Relaxed structures: F-43m BAs(111)B on P-3m1 La2O3(0001)

4 cells of BAs(111)B on 3 of La2O3(0001), with [1-10] along [1-100]; the film is strained by +0.5% and +0.5% in the plane and +0.0% along its normal. The learned potential PET-MAD placed the film on the substrate, for up to three pairs of terminations. DFT then relaxed up to 6 Å on each side of the interface, with the rest of the substrate held and the rest of the film rigid, and the same atoms of each slab alone.

The strained slab of F-43m BAs(111)B alone (32 As and 32 B atoms), relaxed in r2SCAN+rVV10:
64
Lattice="0 6.7967 0 -5.8861 -3.3984 0 0 0 33.6" pbc="T T F"
B -1.811 1.195 6.659
As -5.735 1.197 7.143
As -5.767 -2.201 7.389
As -2.777 -0.476 7.389
As -2.776 2.867 7.388
B -4.804 -0.415 8.027
B -4.803 2.81 8.025
B -1.711 4.595 8.025
B -1.811 1.197 8.376
As -4.756 -0.501 10.132
As -4.755 2.894 10.131
As -1.809 4.595 10.131
As -1.811 1.196 10.322
B -3.773 4.595 10.835
B -3.798 1.197 10.868
B -0.818 2.918 10.868
B -0.817 6.273 10.868
As -3.773 1.197 12.931
As -0.83 2.896 12.931
As -3.773 4.595 12.931
As -0.83 6.294 12.931
B -5.735 -2.202 13.618
B -2.792 -0.502 13.618
B -5.735 1.197 13.618
B -2.792 2.896 13.618
As -5.735 -2.202 15.691
As -2.792 -0.503 15.691
As -5.735 1.197 15.691
As -2.792 2.896 15.691
B -4.754 -0.502 16.378
B -1.811 1.197 16.378
B -4.754 2.896 16.378
B -1.811 4.595 16.378
As -4.754 -0.503 18.45
As -1.811 1.197 18.45
As -4.754 2.896 18.45
As -1.811 4.595 18.45
B -3.773 1.197 19.137
B -0.83 2.896 19.137
B -3.773 4.595 19.137
B -0.83 6.294 19.137
As -3.773 1.197 21.21
As -0.83 2.896 21.21
As -3.773 4.595 21.21
As -0.83 6.294 21.21
B -5.735 -2.202 21.897
B -2.792 -0.502 21.897
B -5.735 1.197 21.897
B -2.792 2.896 21.897
As -5.739 -2.204 23.955
As -2.788 -0.502 23.955
As -5.738 1.201 23.955
As -2.793 2.897 23.966
B -4.755 -0.503 24.599
B -1.809 1.191 24.655
B -4.762 2.895 24.655
B -1.809 4.601 24.656
As -4.76 -0.501 26.744
As -1.753 1.09 26.807
As -4.89 2.897 26.806
As -1.752 4.704 26.807
B -3.738 1.269 26.942
B -0.915 2.896 26.942
B -3.739 4.526 26.944

The interface (32 As, 32 B, 18 La and 27 O atoms), relaxed in r2SCAN+rVV10:
109
Lattice="0 6.7967 0 -5.8861 -3.3984 0 0 0 53.76" pbc="T T F"
O -3.925 2.262 6.557
O -0.001 2.262 6.557
O -1.963 5.66 6.557
La -1.965 1.127 7.185
La -3.927 4.525 7.185
La -0.003 4.525 7.185
O -5.883 -3.392 8.72
O -3.922 0.007 8.72
O -1.959 3.405 8.72
La -1.965 -1.135 10.214
La -3.927 2.263 10.214
La -0.003 2.263 10.214
O -3.922 -2.265 10.887
O -5.884 1.134 10.887
O -1.96 1.134 10.887
O -1.962 -1.133 12.653
O -3.924 2.266 12.653
O 0 2.266 12.653
La -3.924 -2.266 13.311
La -1.962 1.133 13.311
La 0 4.531 13.311
O -3.924 0 14.802
O 0 0 14.802
O -1.962 3.398 14.802
La -1.962 -1.133 16.292
La -3.924 2.266 16.292
La 0 2.266 16.292
O -3.924 -2.266 16.95
O -1.962 1.133 16.95
O 0 4.531 16.95
O -1.948 -1.11 18.732
O -3.913 2.241 18.731
O -0.027 2.268 18.732
La -3.925 -2.266 19.375
La -1.962 1.133 19.403
La 0 4.532 19.391
O -3.974 -0.089 20.862
O -5.783 3.401 20.86
O -2.017 3.486 20.86
La -5.845 -1.144 22.357
La -3.936 2.306 22.36
La -1.994 5.634 22.358
O -1.961 1.133 22.759
O -0.003 4.532 22.939
O -3.926 -2.266 23.095
As -3.982 1.131 25.541
As -0.965 2.882 25.539
As -0.966 6.189 25.543
B -5.883 1.144 26.521
B -2.533 0.273 26.786
B -0.944 1.075 26.79
B -2.432 2.051 26.79
As -0.005 4.537 28.582
As -2.935 -0.509 28.662
As -0.06 1.122 28.662
As -2.909 2.795 28.663
B -4.923 -0.557 29.296
B -4.908 2.823 29.297
B -1.957 4.543 29.295
B -1.968 1.136 29.467
As -4.91 -0.563 31.418
As -1.967 1.136 31.418
As -4.91 2.836 31.418
As -1.967 4.535 31.418
B -3.929 -2.262 32.105
B -0.985 -0.563 32.105
B -3.929 1.137 32.105
B -0.985 2.836 32.105
As -3.929 -2.262 34.178
As -0.986 -0.563 34.178
As -3.929 1.136 34.178
As -0.986 2.836 34.178
B -2.947 -0.563 34.865
B -0.004 1.137 34.865
B -2.947 2.836 34.865
B -0.004 4.535 34.865
As -2.948 -0.563 36.937
As -0.005 1.136 36.937
As -2.948 2.836 36.937
As -0.005 4.535 36.937
B -4.91 -0.563 37.624
B -1.966 1.137 37.624
B -4.91 2.836 37.624
B -1.966 4.535 37.624
As -4.91 -0.563 39.697
As -1.967 1.136 39.697
As -4.91 2.836 39.697
As -1.967 4.535 39.697
B -3.929 -2.262 40.384
B -0.985 -0.563 40.384
B -3.929 1.137 40.384
B -0.985 2.836 40.384
As -3.947 -2.234 42.441
As -3.949 1.109 42.441
As -0.956 2.837 42.441
As -0.988 -0.562 42.498
B -2.951 2.834 42.864
B -2.937 -0.564 43.209
B -0.014 1.125 43.208
B -0.014 4.545 43.206
As -2.953 2.834 44.821
As -2.934 -0.563 45.423
As -0.015 1.124 45.424
As -0.019 4.549 45.418
B -4.911 -0.562 45.618
B -2.088 1.344 45.916
B -4.677 2.832 45.917
B -2.09 4.323 45.918
As -2.949 2.835 47.45

The strained slab of F-43m BAs(111)B alone (32 As and 32 B atoms), relaxed in r2SCAN+rVV10:
64
Lattice="0 6.7967 0 -5.8861 -3.3984 0 0 0 35.84" pbc="T T F"
As -3.961 1.135 6.899
As -0.974 2.863 6.901
As -0.978 6.21 6.899
B 0 4.552 7.904
B -2.485 0.246 8.178
B -0.947 1.135 8.184
B -2.486 2.022 8.184
As -0.006 4.54 9.972
As -2.922 -0.51 10.059
As -0.065 1.141 10.061
As -2.921 2.79 10.06
B -4.918 -0.55 10.693
B -4.917 2.831 10.694
B -1.959 4.538 10.693
B -1.97 1.139 10.868
As -4.912 -0.559 12.817
As -1.969 1.141 12.817
As -4.912 2.84 12.817
As -1.969 4.539 12.817
B -3.931 -2.258 13.504
B -0.988 -0.558 13.504
B -3.931 1.141 13.504
B -0.988 2.84 13.504
As -3.931 -2.258 15.576
As -0.988 -0.559 15.576
As -3.931 1.141 15.576
As -0.988 2.84 15.576
B -2.95 -0.558 16.263
B -0.007 1.141 16.263
B -2.95 2.84 16.263
B -0.007 4.539 16.263
As -2.95 -0.559 18.336
As -0.007 1.141 18.336
As -2.95 2.84 18.336
As -0.007 4.539 18.336
B -4.912 -0.559 19.023
B -1.969 1.141 19.023
B -4.912 2.84 19.023
B -1.969 4.539 19.023
As -4.912 -0.559 21.095
As -1.969 1.141 21.095
As -4.912 2.84 21.095
As -1.969 4.539 21.095
B -3.931 -2.258 21.782
B -0.988 -0.558 21.782
B -3.931 1.141 21.782
B -0.988 2.84 21.782
As -3.95 -2.23 23.84
As -3.951 1.113 23.839
As -0.959 2.841 23.839
As -0.99 -0.558 23.897
B -2.953 2.838 24.263
B -2.939 -0.56 24.607
B -0.016 1.129 24.607
B -0.016 4.549 24.605
As -2.955 2.838 26.219
As -2.936 -0.558 26.821
As -0.018 1.128 26.822
As -0.021 4.553 26.817
B -4.914 -0.558 27.017
B -2.091 1.349 27.315
B -4.679 2.836 27.316
B -2.093 4.327 27.316
As -2.951 2.84 28.848
